Relaxed surfaces of Mg2Zn11 (Pm-3)

Miller indices refer to the conventional cell with roughly a = 8.4 Å. A slab's termination, or an adsorbate's site, needn't be the most stable one. Unless it was free, the lattice is the bulk crystal's, which may come from another functional.

A (311) slab (30 Mg and 165 Zn atoms), relaxed in r2SCAN+rVV10 with the first 85 atoms held:
195
Lattice="11.823 0 0 5.9115 19.6063 0 0 0 28.3858" pbc="T T F"
Mg 2.956 1.966 11.431
Zn 8.401 5.912 11.406
Zn 10.89 10.79 11.541
Zn 5.912 5.347 11.672
Zn 6.844 19.511 11.803
Zn 3.422 4.782 11.939
Mg 8.867 8.728 11.913
Zn 12.776 4.485 12.079
Zn 13.826 14.288 12.079
Zn 9.242 18.602 12.063
Zn 11.823 18.643 12.15
Zn 14.404 18.602 12.063
Zn 4.354 7.318 12.201
Zn 10.266 0.846 12.336
Mg 10.041 3.735 12.432
Zn 5.912 9.364 12.382
Mg 10.65 13.538 12.432
Zn 4.553 13.705 12.353
Zn 7.27 13.705 12.353
Zn 16.802 17.824 12.599
Zn 5.287 3.095 12.734
Zn 11.823 8.686 12.702
Zn 8.867 15.725 12.892
Zn 2.956 9.228 12.973
Zn 12.448 2.252 13.131
Zn 11.823 16.268 13.163
Zn 6.844 7.13 13.266
Mg 7.694 1.612 13.433
Mg 12.997 11.415 13.433
Zn 7.469 4.501 13.529
Zn 4.553 11.248 13.512
Zn 7.27 11.248 13.512
Zn 5.912 15.589 13.483
Zn 11.823 6.31 13.716
Zn 7.469 17.635 13.664
Zn 4.958 0.862 13.786
Zn 2.581 6.351 13.802
Zn 9.242 6.351 13.802
Zn 9.821 10.665 13.786
Zn 2.49 0.565 13.927
Mg 14.779 16.225 13.952
Zn 4.979 5.443 14.062
Zn 0 0 14.193
Zn 12.756 14.164 14.324
Mg 2.956 3.381 14.434
Zn 15.245 19.041 14.459
Zn 7.914 8.941 14.599
Zn 8.492 13.255 14.583
Zn 15.154 13.255 14.583
Zn 12.776 18.744 14.599
Zn 10.266 1.971 14.722
Zn 5.912 13.296 14.67
Zn 11.823 4.017 14.903
Zn 10.465 8.358 14.874
Zn 13.181 8.358 14.874
Zn 10.266 15.105 14.856
Mg 4.738 8.191 14.953
Mg 10.041 17.994 14.953
Zn 10.89 12.476 15.119
Zn 5.912 3.339 15.223
Zn 5.287 17.354 15.255
Zn 14.779 10.378 15.412
Zn 8.867 3.881 15.494
Zn 5.912 10.92 15.684
Zn 12.448 16.511 15.652
Zn 0.933 1.783 15.787
Zn 10.465 5.901 16.032
Zn 13.181 5.901 16.032
Mg 7.085 6.068 15.954
Zn 11.823 10.242 16.004
Mg 7.694 15.871 15.954
Zn 7.469 18.76 16.05
Zn 5.912 0.963 16.236
Zn 13.38 12.288 16.184
Zn 3.331 1.004 16.323
Zn 8.492 1.004 16.323
Zn 3.909 5.318 16.307
Zn 4.958 15.121 16.307
Zn 14.313 14.824 16.447
Mg 8.867 10.878 16.473
Zn 10.89 0.095 16.583
Zn 11.823 14.259 16.714
Zn 6.844 8.817 16.845
Zn 9.333 13.694 16.98
Mg 14.779 17.64 16.954
Zn 16.271 18.035 7.352
Zn 11.742 0.481 7.749
Zn 9.077 0.425 8.052
Zn 6.789 17.708 8.149
Zn 12.49 12.884 8.225
Zn 6.027 7.633 8.309
Mg 7.409 2.624 8.428
Zn 1.288 2.431 8.481
Zn 10.451 2.541 8.451
Zn 7.343 15.314 8.574
Zn 14.373 17.111 8.704
Zn 14.302 11.247 8.794
Mg 7.65 12.443 8.789
Zn 4.895 16.089 8.835
Zn 9.16 17.113 8.836
Zn 11.783 17.095 8.849
Zn 3.752 1.836 8.891
Zn 11.839 10.582 8.865
Mg 8.84 7.46 9.008
Zn 4.88 11.636 8.982
Zn 6.929 5.385 9.095
Zn 9.382 10.181 9.314
Mg 14.705 14.117 9.281
Zn 2.594 4.344 9.412
Zn 9.35 4.549 9.43
Zn 7.939 19.597 9.387
Zn 6.884 9.833 9.456
Zn 11.884 4.414 9.588
Zn 10.334 12.577 9.61
Zn 13.125 19.135 9.64
Zn 4.338 6.228 9.654
Zn 10.47 19.12 9.75
Zn 5.074 3.7 9.834
Mg 4.089 9.074 9.84
Zn 11.792 14.72 9.771
Zn 5.667 13.994 9.996
Zn 11.216 8.491 10.118
Mg 16.531 18.768 10.057
Zn 8.925 14.547 10.386
Zn 8.817 1.44 10.482
Zn 11.777 1.981 10.647
Mg 13.573 6.866 10.639
Zn 6.538 7.614 10.747
Zn 5.909 1.4 10.811
Zn 13.341 9.809 10.857
Zn 12.721 12.44 10.853
Zn 10.452 16.568 11.037
Zn 13.205 16.587 11.021
Mg 7.019 16.704 10.958
Zn 7.489 3.443 11.127
Zn 10.884 6.244 11.145
Zn 15.738 15.976 11.233
Zn 5.966 11.687 11.261
Zn 15.112 11.679 11.303
Zn 8.57 11.681 11.359
Zn 9.164 7.925 17.027
Zn 2.622 7.927 17.083
Zn 11.769 7.92 17.125
Zn 1.996 3.63 17.153
Zn 6.85 13.362 17.241
Zn 7.283 3.039 17.349
Zn 10.245 16.163 17.259
Mg 10.716 2.902 17.428
Zn 4.53 3.019 17.365
Zn 5.013 7.166 17.533
Zn 4.394 9.798 17.528
Zn 11.196 11.992 17.639
Zn 11.825 18.206 17.575
Mg 4.162 12.74 17.747
Zn 5.958 17.625 17.739
Zn 8.917 18.166 17.904
Zn 8.809 5.059 18
Mg 1.204 0.838 18.329
Zn 6.518 11.115 18.267
Zn 12.068 5.613 18.39
Mg 13.645 10.533 18.546
Zn 7.264 0.486 18.636
Zn 5.943 4.886 18.615
Zn 12.661 15.907 18.552
Zn 4.609 0.472 18.746
Zn 13.396 13.378 18.732
Zn 7.401 7.029 18.775
Zn 5.85 15.192 18.798
Zn 10.851 9.773 18.929
Zn 9.795 0.009 18.999
Zn 8.385 15.057 18.956
Zn 15.14 15.263 18.974
Mg 3.03 5.49 19.104
Zn 8.353 9.426 19.072
Zn 10.805 14.221 19.291
Zn 12.855 7.97 19.404
Mg 8.894 12.146 19.377
Zn 5.951 2.511 19.536
Zn 5.895 9.025 19.521
Zn 13.982 17.77 19.495
Zn 8.574 2.493 19.55
Zn 12.839 3.518 19.551
Mg 10.085 7.163 19.597
Zn 3.433 8.359 19.591
Zn 3.361 2.496 19.681
Zn 10.391 4.292 19.812
Zn 7.283 17.066 19.935
Zn 16.447 17.175 19.905
Mg 10.326 16.982 19.958
Zn 11.707 11.974 20.077
Zn 10.945 1.898 20.237
Zn 5.245 6.723 20.161
Zn 8.657 19.181 20.333
Zn 5.992 19.125 20.637
Zn 1.464 1.571 21.034

A (210) slab (18 Mg and 99 Zn atoms), relaxed in r2SCAN+rVV10 with the first 44 atoms held:
117
Lattice="8.3602 0 0 0 18.6939 0 0 0 25.3852" pbc="T T F"
Zn 0 12.075 10.748
Mg 2.52 7.478 10.899
Mg 5.84 7.478 10.899
Zn 4.18 16.824 10.899
Zn 0 2.88 11.05
Mg 4.18 12.344 11.284
Zn 1.825 10.4 11.478
Zn 6.535 10.4 11.478
Mg 0 15.34 11.641
Zn 0 5.457 11.909
Zn 2.861 14.855 11.884
Zn 5.499 14.855 11.884
Zn 1.825 1.29 11.952
Zn 6.535 1.29 11.952
Zn 0 8.08 12.105
Zn 4.18 9.542 12.078
Zn 1.978 17.414 12.079
Zn 6.382 17.414 12.079
Zn 4.18 4.945 12.165
Zn 4.18 0.295 12.279
Zn 1.921 3.739 12.768
Zn 6.439 3.739 12.768
Zn 1.348 13.086 12.768
Zn 7.012 13.086 12.768
Zn 4.18 7.182 13.258
Zn 4.18 2.533 13.371
Zn 0 18.091 13.432
Zn 1.978 8.757 13.458
Zn 6.382 8.757 13.458
Zn 4.18 16.63 13.458
Zn 0 2.021 13.627
Zn 1.825 6.187 13.584
Zn 6.535 6.187 13.584
Zn 2.861 11.317 13.653
Zn 5.499 11.317 13.653
Mg 0 10.831 13.895
Zn 1.825 15.771 14.058
Zn 6.535 15.771 14.058
Mg 4.18 13.828 14.253
Zn 0 4.598 14.486
Mg 2.52 0 14.638
Mg 5.84 0 14.638
Zn 4.18 9.347 14.638
Zn 0 14.096 14.789
Zn 4.18 5.566 7.057
Mg 2.496 14.568 7.397
Mg 5.864 14.568 7.397
Zn 0 10.459 7.63
Mg 4.18 1.202 7.663
Zn 1.301 17.917 7.893
Zn 7.059 17.917 7.893
Zn 2.839 3.682 7.999
Zn 5.521 3.682 7.999
Zn 0 13.001 8.038
Mg 0 4.252 8.127
Zn 4.18 17.063 8.109
Zn 2.075 6.24 8.239
Zn 6.285 6.24 8.239
Zn 0 15.551 8.303
Zn 4.18 7.737 8.427
Zn 1.9 8.822 8.365
Zn 6.46 8.822 8.365
Zn 4.18 12.479 8.409
Zn 1.98 11.35 8.845
Zn 6.38 11.35 8.845
Zn 1.366 1.883 8.939
Zn 6.995 1.883 8.939
Zn 4.18 10.043 9.415
Zn 0 6.908 9.519
Zn 4.18 14.692 9.59
Zn 4.18 5.424 9.737
Zn 1.991 16.229 9.713
Zn 6.369 16.229 9.713
Zn 2.846 0.061 9.854
Zn 5.514 0.061 9.854
Zn 1.779 13.65 9.947
Zn 6.581 13.65 9.947
Zn 0 9.481 10.012
Zn 1.894 4.583 10.336
Zn 6.466 4.583 10.336
Mg 0 18.443 10.369
Mg 4.18 2.625 10.467
Mg 4.18 4.839 15.017
Zn 1.89 2.866 15.166
Zn 6.47 2.866 15.166
Mg 0 7.767 15.152
Zn 0 16.737 15.551
Zn 2.849 7.365 15.668
Zn 5.511 7.365 15.668
Zn 0 0.634 15.916
Zn 4.18 2.086 15.935
Zn 2.038 9.92 15.883
Zn 6.322 9.92 15.883
Zn 1.882 12.458 15.944
Zn 6.478 12.458 15.944
Zn 4.18 16.183 16.068
Zn 4.18 11.366 16.214
Zn 1.328 5.583 16.575
Zn 7.032 5.583 16.575
Zn 1.968 14.912 16.592
Zn 6.393 14.912 16.592
Zn 4.18 13.724 16.913
Zn 0 10.761 17.03
Zn 4.18 18.505 17.095
Zn 2.089 1.263 17.234
Zn 6.271 1.263 17.234
Zn 1.919 17.407 17.213
Zn 6.441 17.407 17.213
Mg 0 3.203 17.437
Zn 4.18 8.962 17.357
Zn 0 13.295 17.411
Zn 2.874 3.775 17.464
Zn 5.486 3.775 17.464
Zn 1.274 8.234 17.619
Zn 7.086 8.234 17.619
Mg 4.18 6.215 17.893
Zn 0 15.757 17.905

A (110) slab (12 Mg and 66 Zn atoms), relaxed in r2SCAN+rVV10 with the first 32 atoms held:
78
Lattice="8.3602 0 0 0 11.823 0 0 0 25.6556" pbc="T T F"
Zn 1.921 0 10.582
Zn 6.439 0 10.582
Zn 1.825 2.581 10.582
Zn 6.535 2.581 10.582
Zn 4.18 5.912 10.582
Zn 1.825 9.242 10.582
Zn 6.535 9.242 10.582
Zn 4.18 8.401 11.206
Zn 1.978 6.844 11.514
Zn 6.382 6.844 11.514
Zn 4.18 10.87 11.535
Mg 0 4.738 11.755
Zn 0 1.358 11.94
Zn 0 10.465 11.94
Zn 2.861 4.354 12.139
Zn 5.499 4.354 12.139
Mg 4.18 1.782 12.364
Zn 0 7.914 12.584
Zn 4.18 6.536 13.072
Zn 1.825 0 13.163
Zn 6.535 0 13.163
Zn 1.348 2.956 13.537
Zn 7.012 2.956 13.537
Mg 2.52 8.867 13.537
Mg 5.84 8.867 13.537
Zn 1.825 5.912 13.912
Zn 6.535 5.912 13.912
Zn 4.18 11.199 14.003
Zn 0 9.821 14.491
Mg 4.18 4.129 14.711
Zn 2.861 1.557 14.936
Zn 5.499 1.557 14.936
Zn 4.18 0.639 7.139
Zn 1.269 5.938 7.409
Zn 7.091 5.938 7.409
Mg 2.495 2.775 7.705
Mg 5.865 2.775 7.705
Zn 1.357 9.047 7.831
Zn 7.003 9.047 7.831
Zn 4.18 5.195 7.923
Zn 1.985 11.674 7.904
Zn 6.375 11.674 7.904
Zn 0 3.87 8.649
Mg 4.18 9.928 8.564
Zn 2.886 7.379 8.825
Zn 5.474 7.379 8.825
Zn 0 1.365 8.978
Zn 0 10.635 9.203
Mg 0 7.207 9.587
Zn 4.18 0.921 9.718
Zn 2.026 4.96 9.652
Zn 6.335 4.96 9.652
Zn 4.18 3.414 9.96
Zn 0 7.243 15.08
Zn 0 4.5 15.176
Mg 0 1.195 15.332
Zn 4.18 6.891 15.49
Zn 2.014 10.895 15.557
Zn 6.346 10.895 15.557
Zn 4.18 9.368 15.814
Zn 1.795 8.523 16.533
Zn 6.565 8.523 16.533
Zn 4.18 0.026 16.631
Zn 1.953 5.945 16.598
Zn 6.408 5.945 16.598
Zn 1.918 3.394 16.817
Zn 6.442 3.394 16.817
Zn 4.18 2.448 17.147
Zn 4.18 4.94 17.352
Zn 1.997 0.864 17.544
Zn 6.363 0.864 17.544
Zn 0 7.232 17.744
Mg 0 10.619 17.722
Zn 0 4.737 17.861
Zn 0 2.211 18.063
Mg 4.18 7.697 18.109
Zn 2.855 10.246 18.116
Zn 5.505 10.246 18.116

A (310) slab (24 Mg and 132 Zn atoms), relaxed in r2SCAN+rVV10 with the first 70 atoms held:
156
Lattice="8.3602 0 0 0 26.4371 0 0 0 27.1512" pbc="T T F"
Zn 1.348 3.966 11.263
Zn 7.012 3.966 11.263
Mg 2.52 17.184 11.263
Mg 5.84 17.184 11.263
Zn 1.978 26.02 11.333
Zn 6.382 26.02 11.333
Zn 1.825 10.91 11.431
Zn 6.535 10.91 11.431
Zn 4.18 9.879 11.613
Zn 0 21.757 11.764
Zn 2.861 2.089 11.888
Zn 5.499 2.089 11.888
Zn 0 15.041 11.977
Mg 0 1.574 12.06
Zn 4.18 14.498 12.159
Zn 1.825 19.995 12.25
Zn 6.535 19.995 12.25
Mg 4.18 21.947 12.332
Zn 4.18 7.376 12.447
Zn 0 17.61 12.542
Zn 4.18 0 12.585
Zn 0 8.827 12.628
Zn 1.921 13.219 12.585
Zn 6.439 13.219 12.585
Zn 4.18 19.061 12.722
Mg 4.18 4.49 12.837
Zn 1.825 6.442 12.92
Zn 6.535 6.442 12.92
Zn 4.18 11.94 13.011
Mg 0 24.863 13.11
Zn 0 11.396 13.192
Zn 2.861 24.348 13.281
Zn 5.499 24.348 13.281
Zn 0 4.68 13.406
Zn 4.18 16.558 13.556
Zn 1.825 15.527 13.739
Zn 6.535 15.527 13.739
Zn 1.978 0.417 13.836
Zn 6.382 0.417 13.836
Mg 2.52 9.253 13.907
Mg 5.84 9.253 13.907
Zn 1.348 22.472 13.907
Zn 7.012 22.472 13.907
Zn 1.978 18.089 13.977
Zn 6.382 18.089 13.977
Zn 1.825 2.979 14.074
Zn 6.535 2.979 14.074
Zn 4.18 1.948 14.257
Zn 0 13.826 14.407
Zn 2.861 20.595 14.532
Zn 5.499 20.595 14.532
Zn 0 7.11 14.621
Mg 0 20.08 14.704
Zn 4.18 6.566 14.802
Zn 1.825 12.064 14.893
Zn 6.535 12.064 14.893
Mg 4.18 14.016 14.976
Zn 4.18 25.882 15.091
Zn 1.921 5.287 15.229
Zn 6.439 5.287 15.229
Zn 0 9.679 15.186
Zn 4.18 18.506 15.229
Zn 0 0.896 15.271
Zn 4.18 11.13 15.366
Mg 4.18 22.996 15.481
Zn 1.825 24.948 15.564
Zn 6.535 24.948 15.564
Zn 4.18 4.008 15.655
Zn 0 3.465 15.836
Mg 0 16.932 15.753
Zn 4.18 23.347 7.253
Mg 4.18 20.488 7.621
Zn 1.994 22.368 7.739
Zn 6.367 22.368 7.739
Zn 0 20.744 8.223
Mg 2.498 25.106 8.583
Mg 5.863 25.106 8.583
Zn 2.121 16.377 8.651
Zn 6.24 16.377 8.651
Zn 4.18 17.802 8.71
Zn 1.844 18.906 8.685
Zn 6.516 18.906 8.685
Zn 0 23.248 9.118
Zn 4.18 15.254 9.602
Zn 1.456 1.528 9.686
Zn 6.904 1.528 9.686
Zn 4.18 22.383 9.69
Mg 4.18 3.519 9.839
Zn 0 25.733 9.812
Zn 4.18 0.707 9.873
Zn 4.18 7.915 9.874
Zn 0 16.71 9.905
Zn 1.932 21.141 10.018
Zn 6.428 21.141 10.018
Zn 1.852 14.395 10.227
Zn 6.508 14.395 10.227
Mg 4.18 12.451 10.302
Zn 4.18 19.798 10.353
Zn 2.831 5.891 10.522
Zn 5.529 5.891 10.522
Zn 0 19.303 10.511
Mg 0 6.412 10.66
Zn 0 12.655 10.825
Zn 4.18 24.567 10.873
Zn 1.808 23.47 11.04
Zn 6.552 23.47 11.04
Zn 2.042 8.381 11.121
Zn 6.319 8.381 11.121
Zn 2.855 16.463 16.036
Zn 5.506 16.463 16.036
Zn 0 23.145 16.067
Zn 4.18 8.69 16.186
Zn 1.895 7.592 16.331
Zn 6.465 7.592 16.331
Zn 1.451 14.463 16.392
Zn 6.91 14.463 16.392
Zn 2.014 18.864 16.539
Zn 6.346 18.864 16.539
Mg 2.546 1.338 16.568
Mg 5.814 1.338 16.568
Zn 2.02 10.183 16.724
Zn 6.34 10.183 16.724
Zn 4.18 20.374 16.881
Zn 0 5.853 16.992
Zn 1.931 21.417 17.046
Zn 6.429 21.417 17.046
Mg 0 12.167 17.172
Zn 0 25.676 17.182
Zn 2.885 12.627 17.266
Zn 5.475 12.627 17.266
Zn 1.897 4.092 17.472
Zn 6.463 4.092 17.472
Zn 0 19.806 17.583
Zn 4.18 25.13 17.585
Mg 4.18 6.104 17.751
Zn 0 1.761 17.896
Zn 1.965 23.796 17.968
Zn 6.395 23.796 17.968
Zn 4.18 3.217 18.134
Zn 4.18 22.556 18.097
Mg 0 8.807 18.191
Zn 4.18 10.655 18.161
Zn 2.873 8.531 18.638
Zn 5.487 8.531 18.638
Zn 0 22.14 18.558
Zn 4.18 0.816 19.003
Zn 1.455 6.515 18.998
Zn 6.905 6.515 18.998
Zn 1.892 26.164 18.954
Zn 6.468 26.164 18.954
Zn 2.067 2.215 19.324
Zn 6.293 2.215 19.324
Zn 0 24.457 19.441
Mg 0 4.16 19.768
Zn 2.885 4.654 19.891
Zn 5.475 4.654 19.891

A (201) slab (18 Mg and 99 Zn atoms), relaxed in r2SCAN+rVV10 with the first 48 atoms held:
117
Lattice="8.3602 0 0 0 18.6939 0 0 0 26.6079" pbc="T T F"
Zn 1.978 10.527 11.294
Zn 6.382 10.527 11.294
Zn 1.825 15.771 11.283
Zn 6.535 15.771 11.283
Mg 4.18 1.484 11.446
Zn 4.18 4.342 11.367
Zn 0 2.021 11.714
Zn 1.825 6.187 11.757
Zn 6.535 6.187 11.757
Zn 0 11.88 11.97
Mg 0 8.605 12.188
Zn 4.18 15.445 12.278
Zn 2.861 17.809 12.473
Zn 5.499 17.809 12.473
Zn 1.921 3.739 12.573
Zn 6.439 3.739 12.573
Mg 2.52 13.086 12.573
Mg 5.84 13.086 12.573
Zn 2.861 8.362 12.674
Zn 5.499 8.362 12.674
Zn 4.18 10.727 12.868
Mg 0 17.567 12.958
Zn 0 14.292 13.176
Zn 1.825 1.29 13.389
Zn 6.535 1.29 13.389
Zn 0 5.457 13.432
Mg 4.18 5.993 13.7
Zn 4.18 3.136 13.779
Zn 1.825 10.4 13.864
Zn 6.535 10.4 13.864
Zn 1.978 15.645 13.853
Zn 6.382 15.645 13.853
Zn 4.18 0.69 14.248
Zn 0 2.88 14.291
Zn 1.348 7.478 14.443
Zn 7.012 7.478 14.443
Zn 4.18 16.824 14.443
Zn 0 12.075 14.594
Zn 4.18 14.265 14.638
Zn 1.825 4.555 15.022
Zn 6.535 4.555 15.022
Zn 1.978 18.004 15.033
Zn 6.382 18.004 15.033
Zn 4.18 11.819 15.106
Mg 4.18 8.962 15.185
Zn 0 9.498 15.453
Zn 1.825 13.665 15.496
Zn 6.535 13.665 15.496
Zn 4.18 18.093 7.319
Zn 1.279 8.279 7.777
Zn 7.081 8.279 7.777
Zn 4.18 15.652 7.792
Mg 4.18 12.813 7.851
Zn 1.968 17.329 8.125
Zn 6.392 17.329 8.125
Zn 4.18 7.94 8.366
Mg 0 0.782 8.463
Zn 2.827 10.294 8.505
Zn 5.533 10.294 8.505
Zn 2.86 0.983 8.714
Zn 5.5 0.983 8.714
Zn 1.959 14.897 8.787
Zn 6.401 14.897 8.787
Zn 4.18 3.175 9.045
Mg 2.541 5.539 8.971
Mg 5.819 5.539 8.971
Mg 0 10.393 9.146
Zn 0 6.772 9.538
Zn 0 16.594 9.51
Zn 1.876 12.512 9.557
Zn 6.484 12.512 9.557
Zn 1.833 2.849 10.029
Zn 6.527 2.849 10.029
Mg 4.18 17.28 10.077
Zn 2.014 8.182 10.165
Zn 6.346 8.182 10.165
Zn 4.18 14.292 10.163
Zn 0 14.06 10.395
Zn 4.18 11.845 10.537
Zn 4.18 9.363 10.608
Zn 0 4.526 10.68
Zn 1.377 18.68 10.7
Zn 6.983 18.68 10.7
Zn 4.18 6.821 10.936
Zn 0 0.7 15.424
Mg 0 16.191 15.802
Zn 4.18 4.174 16.157
Zn 2.913 6.593 16.171
Zn 5.448 6.593 16.171
Zn 1.948 11.304 16.43
Zn 6.412 11.304 16.43
Mg 2.471 1.801 16.516
Mg 5.89 1.801 16.516
Zn 2.905 15.866 16.49
Zn 5.455 15.866 16.49
Mg 0 6.156 16.669
Zn 4.18 18.254 16.658
Zn 0 3.084 16.946
Zn 1.979 8.933 17.338
Zn 6.381 8.933 17.338
Zn 0 12.851 17.251
Mg 4.18 13.407 17.437
Zn 4.18 10.533 17.465
Zn 2.036 4.352 17.673
Zn 6.324 4.352 17.673
Zn 2.055 17.894 17.836
Zn 6.305 17.894 17.836
Zn 0 10.459 17.911
Zn 0 0.689 17.974
Zn 1.259 14.907 18.009
Zn 7.101 14.907 18.009
Zn 4.18 8.034 18.067
Zn 4.18 5.466 18.479
Zn 2.023 6.702 18.687
Zn 6.337 6.702 18.687
Zn 0 8.1 18.751
Zn 0 16.972 18.757

A (310) slab (24 Mg and 132 Zn atoms), relaxed in r2SCAN+rVV10 with the first 69 atoms held:
156
Lattice="8.3602 0 0 0 26.4371 0 0 0 26.7173" pbc="T T F"
Mg 0 9.506 11.101
Zn 4.18 22.429 11.2
Zn 1.825 1.489 11.291
Zn 6.535 1.489 11.291
Mg 4.18 3.441 11.374
Zn 4.18 15.307 11.489
Zn 4.18 7.931 11.626
Zn 1.921 21.15 11.626
Zn 6.439 21.15 11.626
Zn 0 25.542 11.583
Zn 0 16.758 11.669
Zn 4.18 0.555 11.764
Mg 4.18 12.422 11.879
Zn 1.825 14.373 11.961
Zn 6.535 14.373 11.961
Zn 4.18 19.871 12.053
Mg 0 6.357 12.151
Zn 0 19.327 12.234
Zn 2.861 5.842 12.323
Zn 5.499 5.842 12.323
Zn 0 12.611 12.447
Zn 4.18 24.489 12.598
Zn 1.825 23.458 12.78
Zn 6.535 23.458 12.78
Zn 1.348 3.966 12.948
Zn 7.012 3.966 12.948
Zn 1.978 8.348 12.878
Zn 6.382 8.348 12.878
Mg 2.52 17.184 12.948
Mg 5.84 17.184 12.948
Zn 1.978 26.02 13.019
Zn 6.382 26.02 13.019
Zn 1.825 10.91 13.116
Zn 6.535 10.91 13.116
Zn 4.18 9.879 13.298
Zn 0 21.757 13.449
Zn 2.861 2.089 13.574
Zn 5.499 2.089 13.574
Mg 0 1.574 13.745
Zn 0 15.041 13.662
Zn 4.18 14.498 13.844
Zn 1.825 19.995 13.935
Zn 6.535 19.995 13.935
Mg 4.18 21.947 14.017
Zn 4.18 7.376 14.133
Zn 0 17.61 14.227
Zn 4.18 0 14.27
Zn 0 8.827 14.313
Zn 1.921 13.219 14.27
Zn 6.439 13.219 14.27
Zn 4.18 19.061 14.407
Mg 4.18 4.49 14.522
Zn 1.825 6.442 14.605
Zn 6.535 6.442 14.605
Zn 4.18 11.94 14.696
Mg 0 24.863 14.795
Zn 0 11.396 14.877
Zn 2.861 24.348 14.966
Zn 5.499 24.348 14.966
Zn 0 4.68 15.091
Zn 4.18 16.558 15.242
Zn 1.825 15.527 15.424
Zn 6.535 15.527 15.424
Zn 1.978 0.417 15.521
Zn 6.382 0.417 15.521
Mg 2.52 9.253 15.592
Mg 5.84 9.253 15.592
Zn 1.348 22.472 15.592
Zn 7.012 22.472 15.592
Zn 0 2.042 7.505
Zn 2.118 24.24 7.745
Zn 6.242 24.24 7.745
Zn 4.18 25.596 7.942
Zn 1.929 0.33 8.016
Zn 6.432 0.33 8.016
Zn 0 4.43 8.317
Zn 4.18 23.056 8.618
Zn 1.321 9.42 8.706
Zn 7.039 9.42 8.706
Zn 4.18 3.913 8.752
Zn 1.963 2.716 8.919
Zn 6.397 2.716 8.919
Zn 4.18 8.706 8.949
Mg 4.18 11.495 8.856
Zn 0 24.693 8.96
Zn 0 6.877 9.051
Zn 1.85 22.208 9.226
Zn 6.51 22.208 9.226
Zn 4.18 1.351 9.252
Mg 4.18 20.341 9.333
Zn 2.884 13.878 9.607
Zn 5.476 13.878 9.607
Zn 0 0.776 9.704
Mg 0 14.41 9.656
Zn 4.18 6.158 9.775
Zn 0 20.525 9.849
Zn 1.886 5.038 9.911
Zn 6.474 5.038 9.911
Zn 2.096 16.274 10.202
Zn 6.264 16.274 10.202
Zn 2.045 7.543 10.301
Zn 6.315 7.543 10.301
Zn 1.346 11.949 10.26
Zn 7.015 11.949 10.26
Zn 1.804 18.766 10.379
Zn 6.556 18.766 10.379
Mg 2.55 25.019 10.374
Mg 5.81 25.019 10.374
Zn 4.18 17.761 10.506
Zn 0 3.296 10.795
Zn 2.842 10.032 10.881
Zn 5.518 10.032 10.881
Zn 0 22.968 10.964
Zn 1.787 3.011 15.66
Zn 6.573 3.011 15.66
Zn 2.029 18.125 15.783
Zn 6.331 18.125 15.783
Zn 4.18 1.914 15.867
Zn 0 13.753 16.035
Zn 0 7.143 16.189
Mg 0 20.078 16.2
Zn 2.87 20.567 16.328
Zn 5.49 20.567 16.328
Zn 1.905 12.01 16.544
Zn 6.455 12.01 16.544
Zn 4.18 6.486 16.681
Mg 4.18 14.004 16.823
Zn 0 0.845 17.044
Zn 0 9.628 17.015
Zn 4.18 11.08 16.999
Mg 4.18 22.987 17.04
Zn 4.18 25.8 16.979
Zn 1.986 5.122 17.07
Zn 6.374 5.122 17.07
Zn 4.18 18.547 17.175
Zn 1.403 24.95 17.184
Zn 6.957 24.95 17.184
Mg 0 16.738 17.317
Zn 4.18 3.92 17.381
Zn 0 3.36 17.616
Zn 2.875 16.443 17.686
Zn 5.485 16.443 17.686
Zn 1.899 7.545 17.899
Zn 6.461 7.545 17.899
Zn 4.18 8.641 18.022
Zn 1.454 14.42 18.036
Zn 6.906 14.42 18.036
Mg 2.5 1.723 18.06
Mg 5.86 1.723 18.06
Zn 0 5.807 18.395
Zn 2.068 10.062 18.402
Zn 6.292 10.062 18.402
Mg 0 12.063 18.768
Zn 2.838 12.582 18.97
Zn 5.522 12.582 18.97
Zn 4.18 10.633 19.666
